Relaxed structures: amorphous SiO2/HfO2 with an oxide layer of 50% Ba and 50% U

Each slab has the added oxide between SiO2 below and HfO2 above. Learned potentials melted, quenched and relaxed it. DFT then relaxed only its middle, for up to 12 steps.

A slab (Ba4Hf24O112Si24U4), relaxed in r2SCAN:
168
Lattice="10.5 0 0 0 10.5 0 0 0 30" pbc="T T F"
O 7.79 6.24 5.272
O 4.939 6.402 5.324
O 10.41 6.859 5.262
O 6.233 4.165 5.497
O 9.533 4.225 5.602
O 2.525 7.428 5.647
O 0.733 9.463 5.633
O 2.498 0.951 5.812
Si 6.339 5.727 5.827
O 10.414 1.648 5.919
O 7.831 2.153 5.894
Si 9.263 5.832 5.855
Si 0.988 7.881 5.982
O 5.089 1.95 6.056
Si 1.001 0.464 6.26
Si 9.294 2.764 6.328
Si 6.422 2.822 6.365
Si 3.802 6.824 6.439
Si 3.625 1.691 6.724
O 2.949 3.075 7.21
O 6.349 5.993 7.434
O 4.55 7.909 7.404
O 3.467 5.588 7.472
O 9.305 6.053 7.479
O 0.857 7.606 7.585
O 1.061 4.887 7.822
O 0.977 0.293 7.866
O 7.126 8.416 7.909
O 3.947 0.714 7.957
O 9.174 3.035 7.952
O 6.599 3.22 7.952
Si 2.572 4.368 8.085
Si 5.906 7.375 8.139
Si 0.24 6.236 8.215
O 9.079 9.995 8.597
O 6.504 0.295 8.702
Si 7.905 3.385 8.929
Si 7.565 9.588 8.928
Si 4.98 0.631 9.18
Si 0.115 10.417 9.159
O 2.944 3.967 9.626
O 7.756 4.858 9.601
O 5.644 7.277 9.741
O 0.067 6.121 9.846
O 4.939 2.112 9.874
O 1.309 9.614 9.996
O 4.189 10.054 10.121
O 10.308 1.045 10.233
O 8.133 2.446 10.203
Si 3.58 2.745 10.516
O 7.312 9.175 10.477
O 2.542 1.502 10.668
Si 2.659 10.338 10.724
O 0.138 3.519 10.771
Si 9.592 2.278 10.921
Si 7.68 5.29 11.15
Si 6.391 7.936 11.071
Si 0.076 5.118 11.197
O 7.591 6.862 11.4
O 9.079 5.023 11.911
O 4.073 3.359 11.966
O 6.466 4.613 12.004
O 2.63 9.774 12.183
O 1.112 5.674 12.253
O 9.119 1.859 12.405
O 6.337 2.021 12.429
O 5.603 8.096 12.418
Si 5.553 3.426 12.682
Ba 0.792 8.361 13.015
Si 7.713 1.512 13.134
O 7.539 10.439 13.487
Ba 4.321 9.628 13.984
O 5.423 3.75 14.256
Ba 7.343 6.093 14.433
Ba 2.009 4.759 14.476
O 7.813 2.211 14.609
O 0.26 1.903 14.849
O 2.652 7.316 14.81
O 9.439 4.35 14.859
O 9.832 7.088 14.853
O 1.94 10.359 14.864
O 9.768 10 15.194
Si 0.629 0.419 15.524
Hf 7.804 10.401 15.474
O 5.777 0.774 15.622
O 7.691 8.521 15.997
U 9.529 2.98 16.142
U 6.026 2.618 16.303
U 9.705 7.759 16.642
O 0.718 3.937 16.731
Hf 2.667 7.716 16.685
O 4.53 3.67 16.847
O 7.464 4.006 16.768
O 0.941 8.958 16.793
O 4.024 9.349 16.845
O 8.112 1.414 16.854
O 0.362 0.88 17.12
O 8.563 6.198 17.233
O 0.943 6.497 17.279
O 3.812 6.257 17.363
O 5.625 1.605 18.243
O 2.607 0.839 18.597
O 9.488 3.505 18.579
Hf 0.794 4.811 18.621
O 9.606 8.82 18.559
Hf 0.845 10.069 18.635
U 4.344 10.325 18.612
O 2.513 3.556 18.653
O 5.953 9.225 18.716
Hf 4.085 4.923 18.795
Hf 7.953 4.954 18.811
O 2.517 8.775 18.759
O 6.045 4.205 18.973
O 2.212 5.853 19.623
O 9.849 5.902 19.61
O 7.481 6.668 19.735
O 0.497 1.047 20.014
O 4.582 6.561 20.018
O 7.723 1.361 20.138
Hf 2.48 2.329 20.208
Hf 6.049 2.459 20.159
O 4.376 1.127 20.346
Hf 9.415 2.324 20.294
Hf 2.723 7.585 20.339
Hf 9.358 7.725 20.275
Hf 6.062 7.935 20.284
O 0.755 8.649 20.646
O 0.791 3.588 20.665
O 4.146 3.651 20.686
O 7.876 3.846 20.706
O 4.254 8.997 20.734
O 7.804 8.923 20.826
O 2.518 2.511 22.372
O 6.015 2.51 22.372
O 9.516 2.511 22.374
O 2.514 7.761 22.374
O 6.017 7.761 22.376
O 9.516 7.761 22.376
O 2.52 5.036 22.566
O 6.016 5.035 22.569
O 9.517 5.034 22.572
O 2.518 10.286 22.568
O 6.019 10.285 22.568
O 9.516 10.285 22.573
Hf 0.768 3.922 22.857
Hf 4.267 3.921 22.857
Hf 7.766 3.922 22.857
Hf 0.767 9.171 22.86
Hf 4.267 9.173 22.857
Hf 7.767 9.172 22.862
Hf 2.518 1.258 23.956
Hf 6.018 1.256 23.956
Hf 9.517 1.257 23.957
Hf 2.519 6.506 23.956
Hf 6.016 6.506 23.958
Hf 9.518 6.506 23.958
O 0.768 2.548 24.327
O 4.267 2.55 24.329
O 7.763 2.549 24.328
O 0.767 7.796 24.33
O 4.263 7.8 24.327
O 7.766 7.799 24.333
O 0.768 0.109 24.383
O 4.268 0.11 24.382
O 7.766 0.109 24.387
O 0.77 5.357 24.381
O 4.268 5.359 24.385
O 7.765 5.36 24.382

A slab (Ba4Hf24O112Si24U4), relaxed in r2SCAN:
168
Lattice="10.5 0 0 0 10.5 0 0 0 30" pbc="T T F"
O 7.074 5.351 5.236
O 8.519 3.264 5.307
O 4.987 6.878 5.396
O 9.658 9.838 5.427
O 0.181 1.954 5.575
O 0.359 4.674 5.588
O 10.15 7.222 5.598
O 5.812 2.971 5.674
O 3.707 4.437 5.71
O 2.232 6.563 5.666
O 7.643 7.976 5.676
Si 7.146 3.866 5.904
Si 6.57 6.749 5.886
Si 9.993 3.36 5.998
Si 3.713 6.039 6.059
Si 9.18 8.419 6.103
Si 0.029 0.477 6.227
Si 0.732 6.16 6.167
O 3.584 1.677 6.319
Si 4.358 3.107 6.408
O 1.559 10.446 6.435
Si 2.772 0.63 7.277
O 7.267 3.893 7.529
O 6.54 6.491 7.474
O 9.819 3.483 7.61
O 9.779 0.637 7.671
O 3.912 6.239 7.662
O 9.44 8.628 7.722
O 0.684 6.24 7.797
O 3.672 9.899 7.879
O 4.418 3.445 7.978
O 2.139 1.494 8.505
Si 8.556 4.02 8.484
Si 5.299 6.483 8.486
Si 9.726 9.904 8.748
O 8.817 5.601 8.807
O 5.236 7.993 9.056
Si 10.316 6.089 9.18
Si 4.294 9.278 9.253
Si 4.943 3.721 9.485
O 5.534 5.257 9.524
O 0.604 10.039 9.545
O 8.377 10.011 9.585
Si 1.376 0.958 9.85
O 5.969 2.496 9.882
O 5.055 -0.001 10.005
O 8.661 3.347 9.963
O 0.395 4.796 10.064
O 10.338 7.372 10.194
O 3.061 8.722 10.151
O 0.386 2.112 10.256
Si 10.129 3.447 10.722
O 3.857 3.712 10.696
Si 5.744 1.186 10.847
Si 7.877 9.66 11.092
O 2.236 0.498 11.153
O 6.95 8.435 11.359
O 7.151 0.624 11.489
Si 2.55 9.425 11.527
Si 10.241 8.041 11.757
O 9.323 9.396 11.855
O 1.288 8.541 12.041
O 4.907 1.74 12.148
Ba 1.843 5.622 12.198
Si 4.35 3.356 12.287
O 10.134 3.538 12.293
O 3.731 9.349 12.597
O 5.624 4.232 12.714
O 9.854 6.888 12.768
O 3.001 3.505 13.11
Ba 6.869 6.872 13.179
Ba 7.597 2.671 13.489
O 5.974 9.423 14.201
Ba 0.987 2.523 14.389
U 4.418 10.335 14.404
O 2.859 0.764 14.542
O 9.109 4.848 14.484
O 2.374 5.822 14.822
O 5.558 1.736 15.031
O 3.151 8.47 15.219
O 9.285 1.678 15.466
O 8.421 7.473 15.528
O 5.293 6.882 15.833
U 9.503 6.046 15.863
U 3.005 6.873 16.219
O 0.737 10.151 16.316
O 0.329 4.654 16.535
O 7.305 4.991 16.502
O 0.802 7.429 16.683
O 4.605 10.398 16.721
O 7.441 0.085 16.765
Si 8.567 1.279 16.797
Si 5.877 5.725 16.791
O 4.482 4.832 16.936
Hf 5.612 1.665 16.961
O 7.609 2.493 17.405
U 0.726 9.275 17.873
O 3.01 8.152 17.98
O 3.916 2.157 18.069
O 9.419 0.704 18.166
O 2.421 5.703 18.349
O 9.288 5.864 18.323
O 9.236 8.515 18.349
O 6.245 6.073 18.371
O 5.941 8.595 18.496
O 2.313 0.034 18.622
Hf 0.569 4.701 18.57
Hf 4.274 9.783 18.634
Hf 7.723 4.312 18.71
Hf 7.588 9.707 18.692
O 5.993 0.624 18.785
O 5.83 3.622 18.831
Hf 3.826 4.122 18.802
O 9.647 3.384 18.974
O 1.851 3.286 19.12
O 0.83 8.227 19.681
Hf 2.501 1.579 19.968
Hf 9.32 1.698 20.03
Hf 2.589 7.042 19.953
Hf 9.327 7.113 19.957
Hf 5.934 7.169 20.013
Hf 5.769 2.068 20.166
O 4.146 8.255 20.239
O 7.645 2.896 20.31
O 4.168 5.673 20.329
O 7.666 8.206 20.287
O 7.889 0.3 20.432
O 7.755 5.653 20.424
O 0.627 5.759 20.378
O 4.18 0.427 20.454
O 0.637 0.819 20.482
O 4.021 2.992 20.546
O 2.43 1.587 22.115
O 5.935 1.583 22.115
O 9.433 1.587 22.118
O 2.43 6.838 22.117
O 5.935 6.834 22.112
O 9.436 6.835 22.112
O 2.434 4.308 22.312
O 5.934 4.306 22.305
O 9.434 4.307 22.314
O 2.433 9.559 22.314
O 5.934 9.556 22.308
O 9.433 9.558 22.309
Hf 0.682 0.173 22.601
Hf 4.184 0.171 22.598
Hf 7.684 0.173 22.599
Hf 0.684 5.423 22.601
Hf 4.184 5.422 22.596
Hf 7.684 5.421 22.595
Hf 2.433 2.835 23.701
Hf 5.933 2.836 23.698
Hf 9.433 2.835 23.705
Hf 2.432 8.086 23.702
Hf 5.934 8.084 23.698
Hf 9.432 8.085 23.698
O 0.683 1.541 24.076
O 4.183 1.539 24.07
O 7.684 1.541 24.075
O 0.684 3.983 24.128
O 4.184 3.981 24.123
O 7.68 3.983 24.125
O 0.681 6.79 24.075
O 4.185 6.788 24.071
O 7.684 6.79 24.068
O 0.68 9.233 24.126
O 4.184 9.23 24.125
O 7.682 9.232 24.125

A slab (Ba4Hf24O112Si24U4), relaxed in r2SCAN:
168
Lattice="10.5 0 0 0 10.5 0 0 0 30" pbc="T T F"
O 1.726 0.815 5.219
O 8.563 4.352 5.273
O 9.904 9.843 5.34
O 4.494 1.259 5.418
O 8.873 7.211 5.352
O 7.326 1.817 5.543
O 9.898 2.016 5.577
O 2.766 3.223 5.6
O 5.592 3.574 5.824
Si 0.227 0.651 5.881
Si 2.967 1.622 5.911
Si 8.208 5.837 5.928
O 6.58 5.995 5.881
Si 8.563 2.838 5.958
Si 5.797 2.002 6.086
O 1.761 5.754 6.105
Si 9.53 8.482 6.168
Si 2.728 4.519 6.554
Si 5.654 4.928 6.689
O 0.451 7.987 6.722
O 4.114 5.325 6.815
Si 1.43 6.865 7.256
O 8.553 8.902 7.381
O 0.432 0.506 7.497
O 2.876 1.287 7.505
O 8.64 5.703 7.499
O 8.455 3.114 7.572
O 5.712 1.647 7.657
O 4.455 9.662 7.814
O 2.737 7.598 7.886
O 2.188 3.916 7.969
O 6.353 4.644 8.136
Si 7.969 4.474 8.346
Si 1.719 0.686 8.48
O 0.811 6.047 8.508
Si 5.305 0.359 8.602
Si 3.426 8.786 8.718
O 6.681 10.021 8.799
Si 8.082 9.222 8.878
O 2.175 9.775 9.066
Si 1.539 4.793 9.252
O 7.634 7.677 9.445
O 1.271 1.455 9.82
O 4.625 0.857 9.921
O 8.249 5.004 9.859
O 9.299 9.638 9.867
O 0.413 3.862 10.016
O 4.037 8.238 10.083
Ba 4.891 5.93 10.19
O 2.522 5.322 10.379
Si 8.276 6.564 10.433
Si 0.672 2.517 10.877
O 9.692 7.163 10.955
Si 9.946 8.845 11.163
O 0.987 8.953 11.479
Ba 3.277 10.305 11.63
O 9.852 2.062 11.684
O 7.218 6.425 11.684
O 1.858 2.624 11.993
O 9.052 9.209 12.449
Ba 1.605 6.823 12.584
O 4.703 6.592 12.847
O 3.587 4.313 12.924
Si 2.858 2.879 13.219
O 8.02 1.008 13.307
Si 9.442 1.846 13.273
O 6.712 9.001 13.279
O 3.957 1.684 13.379
Si 8.081 9.886 13.582
U 6.739 6.905 13.651
O 3.217 8.5 13.798
O 9.324 3.344 13.911
Si 4.341 5.363 13.899
O 0.002 0.879 14.017
O 8.602 5.975 14.116
O 5.874 5.022 14.3
O 2.287 2.882 14.72
O 0.545 8.582 14.836
Si 9.278 4.671 14.888
O 3.297 5.921 15.026
O 8.611 9.535 15.073
O 0.271 5.175 15.308
O 6.046 7.444 15.346
O 4.959 10.352 15.314
U 3.813 1.526 15.581
U 3.786 8.512 15.573
O 2.432 10.348 15.665
O 5.435 2.73 15.783
U 0.192 10.106 15.786
O 8.319 4.354 16.143
Hf 1.815 5.563 16.531
O 0.222 1.129 16.739
O 7.909 1.121 16.74
Hf 7.142 2.832 16.808
O 2.158 7.515 16.888
O 2.777 4.038 17.14
O 4.388 8.588 17.335
Ba 8.092 7.618 17.461
O 3.644 1.346 17.566
O 9.969 5.499 18.278
O 9.322 9.68 18.288
O 6.328 2.206 18.517
O 1.387 9.498 18.53
O 8.792 2.977 18.572
O 6.644 9.497 18.605
Hf 7.857 0.556 18.689
O 7.365 5.385 18.748
O 1.209 2.43 18.843
O 1.989 5.911 18.809
Si 8.779 4.567 18.922
Hf 2.792 7.923 18.88
Hf 2.451 0.717 19.069
Hf 2.715 3.893 19.134
O 4.577 4.444 19.605
O 4.565 7.276 19.649
O 3.69 9.729 19.738
O 3.571 2.155 20.027
Hf 10.41 9.449 20.04
O 9.604 7.63 20.053
Hf 5.925 5.84 20.228
Hf 0.329 6.066 20.195
Hf 5.569 9.196 20.214
O 9.245 0.774 20.256
Hf 5.505 2.541 20.271
Hf 10.343 2.482 20.284
O 9.417 4.438 20.452
O 6.463 0.649 20.634
O 1.607 7.744 20.634
O 1.251 0.645 20.725
O 1.454 4.188 20.735
O 6.726 4.055 20.846
O 6.787 7.634 20.769
O 0.237 2.411 22.366
O 5.487 2.411 22.372
O 0.235 5.913 22.367
O 5.485 5.914 22.372
O 0.235 9.411 22.367
O 5.484 9.412 22.373
O 2.766 2.412 22.565
O 8.014 2.413 22.569
O 2.764 5.912 22.566
O 8.012 5.915 22.57
O 2.763 9.413 22.566
O 8.012 9.413 22.57
Hf 1.652 0.663 22.85
Hf 6.901 0.663 22.858
Hf 1.653 4.161 22.851
Hf 6.903 4.163 22.856
Hf 1.651 7.662 22.851
Hf 6.899 7.664 22.859
Hf 4.238 2.411 23.956
Hf 9.49 2.412 23.954
Hf 4.236 5.911 23.956
Hf 9.489 5.913 23.953
Hf 4.235 9.412 23.957
Hf 9.488 9.412 23.954
O 0.283 0.663 24.321
O 5.532 0.662 24.329
O 0.284 4.16 24.321
O 5.533 4.162 24.326
O 0.283 7.663 24.324
O 5.531 7.662 24.331
O 3.091 0.663 24.379
O 8.343 0.663 24.382
O 3.092 4.162 24.38
O 8.344 4.165 24.381
O 3.091 7.662 24.378
O 8.344 7.664 24.383

A slab (Ba4Hf24O112Si24U4), relaxed in r2SCAN:
168
Lattice="10.5 0 0 0 10.5 0 0 0 30" pbc="T T F"
O 9.453 1.031 5.281
O 2.692 1.472 5.294
O 0.976 9.902 5.273
O 3.265 4.152 5.516
O 4.354 6.725 5.539
O 9.105 8.671 5.48
O 3.424 9.337 5.466
O 8.498 3.562 5.663
Si 9.963 10.041 5.793
O 0.69 3.065 5.912
Si 2.359 10.477 5.888
Si 2.338 2.895 6.044
O 5.934 4.643 5.951
O 8.193 6.123 6.007
Si 9.647 2.476 6.076
Si 4.397 5.188 6.154
Si 4.208 8.184 6.286
Si 7.524 4.675 6.391
Si 8.807 7.499 6.613
O 5.645 8.907 6.565
O 9.979 10.101 7.415
O 2.252 0.192 7.52
O 10.143 7.243 7.476
O 9.347 2.107 7.639
O 2.799 2.696 7.6
O 3.351 7.867 7.639
O 3.961 5.355 7.723
O 7.769 8.031 7.72
Si 6.704 9.219 7.75
O 7.481 0.161 7.767
O 7.533 4.379 7.978
Si 9.003 0.622 8.196
Si 2.952 1.328 8.465
Si 3.072 6.487 8.475
O 1.5 6.109 8.608
O 4.458 0.77 8.729
Si 0.156 6.943 8.974
O 5.954 9.215 9.221
Si 7.39 4.103 9.567
O 9.378 0.36 9.749
O 6.372 2.797 9.686
O 2.053 1.428 9.804
O 0.198 8.369 9.773
O 9.901 5.865 9.916
Si 4.871 10.21 9.894
O 3.702 6.726 9.964
O 8.847 3.527 10.179
O 6.834 5.314 10.377
O 3.673 9.302 10.494
O 3.776 3.093 10.572
O 1.049 3.744 10.621
Si 9.807 9.478 10.588
Si 10.065 4.456 10.747
Si 5.263 2.479 10.8
Si 2.213 2.638 10.876
O 5.375 0.815 11.022
Si 3.65 7.801 11.169
O 8.452 8.966 11.209
O 0.172 10.124 11.844
O 2.299 7.407 12.002
Ba 7.374 6.906 12.073
O 5.818 3.036 12.212
O 9.801 4.806 12.299
O 4.837 7.832 12.286
Ba 7.878 0.893 12.376
O 2.172 2.078 12.375
O 3.586 10.422 13.29
Si 0.199 9.829 13.449
Si 5.862 3.781 13.64
Si 1.86 7.32 13.556
O 6.606 9.425 13.595
Si 2.557 1.146 13.652
O 0.654 8.328 13.749
O 7.374 4.323 13.948
O 4.736 4.942 13.872
O 1.163 0.443 14.133
O 9.11 6.745 14.184
U 4.896 9.021 14.21
O 9.313 10.06 14.204
O 1.597 5.886 14.258
U 9.729 5.078 14.454
O 3.091 7.864 14.519
O 3.123 2.031 14.835
O 5.742 2.63 14.757
O 10.229 3.364 14.829
O 8.142 1.606 15.005
O 5.295 7.167 15.442
U 3.762 5.812 15.556
O 5.02 10.422 15.664
Hf 7.461 3.3 15.941
U 9.412 0.684 16.173
O 8.528 5.017 16.238
Hf 4.459 1.771 16.29
O 3.729 4.077 16.38
O 0.277 10.19 16.851
O 6.05 2.959 17.226
O 2.947 6.541 17.171
O 7.965 10.205 17.218
O 8.654 2.433 17.361
O 3.106 0.952 17.487
Ba 7.992 6.898 18.219
Ba 2.356 3.318 18.658
O 0.657 1.407 18.932
O 6.064 8.563 18.898
Hf 2.049 10.385 18.919
O 6.647 4.844 19.041
O 0.973 5.413 18.965
O 0.86 8.496 18.985
O 5.943 1.414 19.111
Hf 7.438 2.938 19.107
Hf 7.211 10.23 19.149
Hf 2.273 7.008 19.198
O 3.333 8.791 19.471
O 8.706 9.108 19.741
O 8.416 1.234 19.884
O 9.236 3.618 19.953
O 4.042 6.374 19.987
O 3.231 0.852 20.125
O 4.151 3.468 20.391
O 9.301 6.643 20.462
Hf 5.044 8.32 20.526
Hf 10.241 1.694 20.622
Hf 5.457 5.007 20.596
Hf 10.447 5.061 20.633
Hf 10.24 8.43 20.698
Hf 4.856 1.64 20.798
O 6.003 10.177 21.02
O 0.724 10.315 21.01
O 6.58 3.191 21.058
O 1.049 3.266 21.069
O 6.331 6.821 21.093
O 1.345 6.86 21.059
O 3.024 1.534 22.657
O 8.275 1.534 22.659
O 3.024 5.028 22.655
O 8.273 5.03 22.66
O 3.022 8.533 22.653
O 8.271 8.532 22.658
O 5.746 1.529 22.847
O 5.744 8.528 22.849
O 0.496 1.537 22.854
O 0.494 5.032 22.851
O 5.745 5.026 22.852
O 0.494 8.533 22.853
Hf 1.613 3.285 23.142
Hf 6.864 3.279 23.14
Hf 1.608 6.782 23.137
Hf 6.859 6.778 23.141
Hf 1.61 10.284 23.139
Hf 6.861 10.28 23.14
Hf 4.278 1.528 24.241
Hf 9.527 1.533 24.244
Hf 4.275 5.026 24.241
Hf 9.526 5.031 24.244
Hf 4.273 8.527 24.238
Hf 9.523 8.531 24.243
O 2.983 3.283 24.617
O 8.232 3.282 24.617
O 2.979 6.783 24.608
O 8.228 6.785 24.616
O 2.98 10.279 24.612
O 8.229 10.282 24.615
O 0.175 3.285 24.67
O 5.425 3.275 24.666
O 0.171 6.781 24.666
O 5.42 6.776 24.665
O 0.171 10.284 24.665
O 5.422 10.278 24.662

A slab (Ba4Hf24O112Si24U4), relaxed in r2SCAN:
168
Lattice="10.5 0 0 0 10.5 0 0 0 30" pbc="T T F"
O 9.097 1.572 5.165
O 8.231 4.339 5.253
O 7.171 6.848 5.255
O 8.261 9.441 5.31
O 0.413 10.182 5.554
Si 9.341 0.075 5.816
O 5.529 4.785 5.925
Si 7.1 5.345 5.935
Si 7.196 8.347 5.943
O 3.192 10.084 5.906
Si 8.939 3.014 5.957
O 5.653 8.899 5.96
O 5.599 0.946 6.139
O 2.897 3.779 6.378
O 10.487 3.394 6.467
Si 4.717 10.113 6.526
Si 1.708 10.411 6.537
O 1.726 1.472 6.976
O 7.702 2.66 6.98
Si 1.526 3.075 7.042
Si 4.393 4.19 6.984
Si 6.295 1.896 7.277
O 9.164 0.213 7.433
O 7.541 5.536 7.495
O 7.702 8.119 7.472
O 5.116 2.912 7.679
O 1.435 9.415 7.794
O 4.487 10.1 8.135
O 4.138 5.215 8.216
Si 7.386 6.855 8.439
O 6.744 0.899 8.469
O 1.603 3.578 8.575
O 3.194 7.626 8.586
Si 8.28 0.438 8.754
O 5.848 6.997 8.937
Si 4.289 6.574 9.126
Si 2.161 8.78 9.109
O 8.133 9.559 9.6
O 8.372 6.677 9.672
O 8.908 1.471 9.808
Si 4.515 10.378 9.753
O 1.255 5.709 9.894
Si 1.574 4.105 10.107
O 0.983 8.231 10.078
O 3.014 9.757 10.101
O 4.622 1.27 10.46
O 5.638 9.403 10.491
O 4.105 6.334 10.715
O 0.172 3.668 10.849
Ba 5.323 3.724 10.82
O 2.836 3.73 10.938
Si 0.898 6.861 10.932
Si 7.189 9.449 10.915
Si 8.329 6.707 11.3
Si 8.698 1.353 11.426
O 9.945 6.771 11.693
O 7.568 0.274 11.818
O 7.662 8.162 11.754
O 8.423 2.877 11.977
O 7.495 5.619 12.05
O 10.211 1.332 12.099
Si 10.08 3.009 12.161
O 1.945 6.811 12.193
Si 3.611 6.669 12.3
O 4.253 8.029 12.84
Ba 3.636 0.289 12.943
O 4.909 2.749 13.093
O 4.093 5.399 13.207
O 0.148 3.662 13.51
Ba 6.28 6.779 14.056
O 2.352 2.549 14.43
Ba 0.146 6.478 14.393
U 4.307 3.541 14.693
Si 0.828 2.936 14.837
O 4.863 1.259 15.091
O 8.585 4.83 15.114
O 8.525 8.054 15.096
O 10.395 1.731 15.327
O 5.959 4.399 15.291
O 2.258 7.525 15.274
O 0.878 4.23 15.86
O 3.334 4.799 16.05
O 2.182 9.997 16.126
O 7.368 2.357 16.471
O 7.431 10.225 16.538
Hf 9.038 1.241 16.731
Hf 5.727 1.113 16.809
U 7.988 4.595 16.819
U 2.965 8.507 16.783
Si 1.99 4.766 16.948
O 6.841 6.585 16.904
U 8.317 8.309 16.983
O 9.877 9.807 17.135
O 9.369 6.498 17.159
O 4.338 7.213 17.151
O 4.592 2.733 17.287
O 9.535 3.201 17.383
O 4.616 9.983 17.508
O 1.524 6.116 17.661
O 2.214 3.636 18.135
Si 3.856 3.417 18.558
O 7.244 4.718 18.672
O 9.209 1.184 18.8
Hf 5.603 6.449 18.761
O 6.85 8.352 18.84
O 1.527 8.539 18.819
O 6.393 0.932 18.935
O 4.446 4.884 18.859
O 1.273 1.124 18.952
O 9.412 8.209 19.011
Hf 0.195 6.598 19.209
Hf 10.488 10.024 19.248
Hf 0.053 2.846 19.285
O 9.984 4.771 19.341
Hf 5.335 9.754 19.404
O 4.34 7.81 19.676
O 3.878 2.416 19.798
Hf 7.687 1.312 20.493
O 3.731 10.144 20.495
Hf 2.492 1.291 20.578
O 9.084 2.849 20.648
Hf 8.117 4.685 20.623
Hf 8.011 8.199 20.611
Hf 2.598 8.342 20.564
O 6.563 6.414 20.71
O 9.025 10.028 20.672
O 9.114 6.523 20.802
O 1.37 6.736 20.823
O 1.217 2.83 20.956
O 6.675 3.026 21.015
O 1.234 9.948 20.988
O 6.537 9.908 21.045
O 2.452 1.231 22.646
O 2.454 4.735 22.647
O 7.704 1.239 22.653
O 7.704 4.729 22.653
O 2.453 8.233 22.651
O 7.703 8.233 22.652
O 5.176 1.234 22.842
O 10.425 1.233 22.842
O 5.176 4.732 22.846
O 10.426 4.734 22.844
O 5.177 8.232 22.846
O 10.425 8.234 22.845
Hf 1.04 2.984 23.128
Hf 6.293 2.983 23.138
Hf 1.041 6.484 23.134
Hf 6.29 6.482 23.136
Hf 1.041 9.983 23.132
Hf 6.29 9.985 23.133
Hf 3.704 1.232 24.231
Hf 8.956 1.233 24.236
Hf 3.704 4.731 24.234
Hf 8.956 4.732 24.237
Hf 3.705 8.232 24.235
Hf 8.955 8.233 24.236
O 2.41 2.984 24.601
O 7.661 2.986 24.616
O 2.41 6.483 24.609
O 7.661 6.484 24.608
O 2.41 9.987 24.606
O 7.661 9.987 24.606
O 4.851 2.981 24.66
O 10.104 2.982 24.657
O 4.852 6.481 24.66
O 10.102 6.483 24.66
O 4.851 9.982 24.657
O 10.102 9.983 24.66
